Relaxed surfaces of Hf8ThSe18 (R-3m)

Miller indices refer to the conventional cell with roughly a = 11.4 Å, c = 18.8 Å. A slab's termination, or an adsorbate's site, needn't be the most stable one. Unless it was free, the lattice is the bulk crystal's, which may come from another functional.

A (0001) slab (16 Hf, 36 Se and 2 Th atoms), relaxed in r2SCAN+rVV10:
54
Lattice="11.4559 0 0 -5.728 9.9211 0 0 0 24.9756" pbc="T T F"
Se 2.105 1.215 7.78
Se 9.351 1.215 7.78
Se 0 4.416 7.837
Se 5.728 7.491 7.78
Se -1.904 7.713 7.837
Se 1.904 7.713 7.837
Se 5.728 1.131 7.851
Se 3.843 4.395 7.851
Se 7.613 4.395 7.851
Th 0 0 9.285
Hf 0 6.614 9.339
Hf 3.88 0 9.384
Hf 7.576 0 9.384
Hf 5.728 3.307 9.44
Hf -1.94 3.36 9.384
Hf 1.94 3.36 9.384
Hf -3.788 6.561 9.384
Hf 3.788 6.561 9.384
Se 3.817 2.204 10.936
Se 7.639 2.204 10.936
Se 0 2.358 10.928
Se -1.89 5.523 10.924
Se 1.89 5.523 10.924
Se 5.728 5.513 10.936
Se -3.686 8.742 10.928
Se 3.686 8.742 10.928
Se 0 8.797 10.924
Se 5.728 1.101 14.04
Se 0 4.256 14.048
Se 3.817 4.41 14.04
Se 7.639 4.41 14.04
Se -2.042 7.793 14.048
Se 2.042 7.793 14.048
Se 1.89 1.091 14.052
Se 9.566 1.091 14.052
Se 5.728 7.738 14.052
Hf 5.728 3.307 15.535
Hf 0 0 15.637
Hf 3.788 0.053 15.592
Hf 7.668 0.053 15.592
Hf 1.94 3.254 15.592
Hf 9.516 3.254 15.592
Hf 3.88 6.614 15.592
Hf 7.576 6.614 15.592
Th 0 6.614 15.691
Se 0 2.198 17.139
Se 3.843 2.219 17.125
Se 7.613 2.219 17.125
Se 5.728 5.483 17.125
Se -3.824 8.822 17.139
Se 3.824 8.822 17.139
Se -2.105 5.399 17.195
Se 2.105 5.399 17.195
Se 0 9.045 17.195
